Relaxed surfaces of Fe2CoSn3 (Cmmm)

Miller indices refer to the conventional cell with roughly a = 5.2 Å, b = 9.4 Å, c = 4.3 Å. A slab's termination, or an adsorbate's site, needn't be the most stable one. Unless it was free, the lattice is the bulk crystal's, which may come from another functional.

A (001) slab (2 Co, 4 Fe and 6 Sn atoms, net moment 11.2 μB), relaxed in RPBE with the first 6 atoms held:
12
Lattice="5.2743 0 0 2.6371 4.6876 0 0 0 20.9759" pbc="T T F"
Sn 5.274 1.547 5.81
Sn 2.637 3.14 5.81
Co 0 0 8.122
Sn 2.637 0 8.122
Fe 1.319 2.344 8.122
Fe 3.956 2.344 8.122
Sn 5.274 1.544 10.393
Sn 2.637 3.144 10.393
Co 0 0 12.511
Fe 1.319 2.344 12.637
Fe 3.956 2.344 12.637
Sn 2.637 0 13.055

A (001) slab with O added as an adsorbate (6 Co, 12 Fe, 1 O and 18 Sn atoms, net moment 33.8 μB), relaxed in RPBE with the first 18 atoms held:
37
Lattice="7.9114 4.6876 0 -7.9114 4.6876 0 0 0 20.9759" pbc="T T F"
Sn 0 1.547 5.81
Sn -2.637 3.14 5.81
Sn 2.637 3.14 5.81
Sn -2.637 6.235 5.81
Sn 2.637 6.235 5.81
Sn 0 7.828 5.81
Co 0 0 8.122
Fe -3.956 2.344 8.122
Fe -1.319 2.344 8.122
Fe 1.319 2.344 8.122
Fe 3.956 2.344 8.122
Sn -5.274 4.688 8.122
Co -2.637 4.688 8.122
Sn 0 4.688 8.122
Co 2.637 4.688 8.122
Sn 5.274 4.688 8.122
Fe -1.319 7.031 8.122
Fe 1.319 7.031 8.122
Sn 0 1.537 10.39
Sn -2.622 3.136 10.417
Sn 2.622 3.136 10.417
Sn -2.641 6.24 10.388
Sn 2.641 6.24 10.388
Sn 0 7.841 10.412
Co -2.602 4.711 12.505
Co 2.602 4.711 12.505
Fe -3.961 7.008 12.642
Fe 3.961 7.008 12.642
Fe -1.342 7.059 12.638
Fe 1.342 7.059 12.638
Co 0 9.368 12.591
Fe -1.313 2.357 12.684
Fe 1.313 2.357 12.684
Sn -5.196 4.663 13.049
Sn 5.196 4.663 13.049
Sn 0 4.767 13.01
O 0 1.514 13.778

A (001) slab (6 Co, 12 Fe and 18 Sn atoms, net moment 34.3 μB), relaxed in RPBE with the first 18 atoms held:
36
Lattice="7.9114 4.6876 0 -7.9114 4.6876 0 0 0 20.9759" pbc="T T F"
Sn 0 1.547 5.81
Sn -2.637 3.14 5.81
Sn 2.637 3.14 5.81
Sn -2.637 6.235 5.81
Sn 2.637 6.235 5.81
Sn 0 7.828 5.81
Co 0 0 8.122
Fe -3.956 2.344 8.122
Fe -1.319 2.344 8.122
Fe 1.319 2.344 8.122
Fe 3.956 2.344 8.122
Sn -5.274 4.688 8.122
Co -2.637 4.688 8.122
Sn 0 4.688 8.122
Co 2.637 4.688 8.122
Sn 5.274 4.688 8.122
Fe -1.319 7.031 8.122
Fe 1.319 7.031 8.122
Sn 0 1.544 10.404
Sn -2.636 3.143 10.406
Sn 2.636 3.143 10.406
Sn -2.638 6.232 10.403
Sn 2.638 6.232 10.403
Sn 0 7.831 10.405
Co 0 0.001 12.531
Co -2.637 4.69 12.531
Co 2.637 4.69 12.531
Fe -1.316 2.341 12.656
Fe 1.316 2.341 12.656
Fe -3.953 7.028 12.655
Fe -1.32 7.03 12.655
Fe 1.32 7.03 12.655
Fe 3.953 7.028 12.655
Sn -5.274 4.686 13.075
Sn 0 4.686 13.074
Sn 5.274 4.686 13.075
